Relaxed point defects in SrYPd6 (P4/mmm)

Each is one defect in a periodic cell, named by the atoms that it adds and removes. Nearby atoms may have rearranged, and its site needn't be the most stable one. Unless it was free, the lattice is the bulk crystal's, which may come from another functional.

One interstitial H atom (HPd12Sr2Y2), relaxed in r2SCAN with the lattice free:
17
Lattice="-4.1612 -4.1612 0 -8.3297 0.0073 -0.0039 20.8204 -0.0144 -8.3305" pbc="T T T"
Pd 6.313 -4.163 -6.288
Pd 10.476 -4.142 -6.279
Pd 8.407 -2.069 -6.288
Pd 12.547 -2.072 -6.279
Y 4.236 -4.153 -4.324
Y 0.048 -4.127 -4.327
Pd 2.143 -2.061 -4.305
Pd 6.296 -2.053 -4.321
Pd -2.019 -4.115 -2.324
Pd -4.063 -2.054 -2.323
Pd 0.036 -2.06 -2.324
Pd -2.025 -0.016 -2.323
H -5.693 -2.548 -1.662
Sr -4.08 -4.16 -0.12
Sr -8.266 -4.136 -0.128
Pd -2.015 -2.064 -0.131
Pd -6.177 -2.063 -0.008
